Relaxed point defects in Nd6NaBa11Zn36 (Imm2)

Each is one defect in a periodic cell, named by the atoms that it adds and removes. Nearby atoms may have rearranged, and its site needn't be the most stable one. Unless it was free, the lattice is the bulk crystal's, which may come from another functional.

One interstitial Li atom (Ba11LiNaNd6Zn36), relaxed in PBEsol with the lattice free:
55
Lattice="0.0003 7.8287 0.0003 -6.9464 -3.9137 -11.9533 -27.7836 0.0018 -23.9055" pbc="T T T"
Zn -32.392 -2.547 -33.224
Zn -32.392 2.484 -33.224
Ba -30.07 -0.032 -31.725
Zn -30.106 2.455 -29.205
Zn -30.106 5.311 -29.205
Ba -27.779 -0.032 -27.934
Nd -27.779 3.883 -27.821
Zn -25.425 -2.58 -26.516
Zn -25.424 2.516 -26.516
Zn -23.04 -2.435 -25.188
Zn -27.779 2.397 -25.177
Zn -23.04 2.371 -25.188
Zn -27.779 5.368 -25.177
Ba -25.463 -0.032 -24.35
Ba -25.348 3.882 -23.432
Zn -23.076 -1.636 -22.593
Zn -23.076 1.572 -22.593
Na -20.833 3.882 -22.639
Zn -20.833 -1.407 -21.247
Zn -20.833 1.343 -21.247
Nd -18.51 -0.032 -19.956
Nd -23.156 7.797 -19.955
Ba -18.543 3.882 -19.772
Zn -16.198 -1.491 -18.605
Zn -20.833 1.41 -18.552
Zn -16.198 1.426 -18.604
Zn -20.833 6.354 -18.551
Zn -13.888 -1.525 -17.372
Zn -13.888 1.46 -17.371
Zn -18.507 1.396 -17.252
Zn -18.506 6.368 -17.252
Ba -16.318 3.882 -16.079
Nd -16.142 -0.033 -15.89
Nd -11.633 -0.033 -15.89
Zn -13.888 -1.762 -14.846
Zn -13.887 1.697 -14.845
Zn -11.681 -1.544 -13.236
Zn -11.681 1.479 -13.235
Li -13.887 -0.033 -13.12
Ba -13.887 3.882 -12.405
Ba -9.258 3.881 -12.397
Ba -9.373 -0.033 -11.48
Zn -6.942 -2.311 -10.635
Zn -6.942 2.244 -10.634
Zn -11.645 2.277 -10.64
Zn -11.644 5.486 -10.639
Zn -9.275 2.483 -9.318
Zn -9.275 5.28 -9.318
Nd -6.941 3.881 -8.066
Ba -6.942 -0.033 -7.897
Zn -4.631 2.422 -6.652
Zn -4.631 5.34 -6.651
Ba -4.511 -0.033 -4.126
Zn -2.35 2.514 -2.61
Zn -2.35 5.247 -2.61
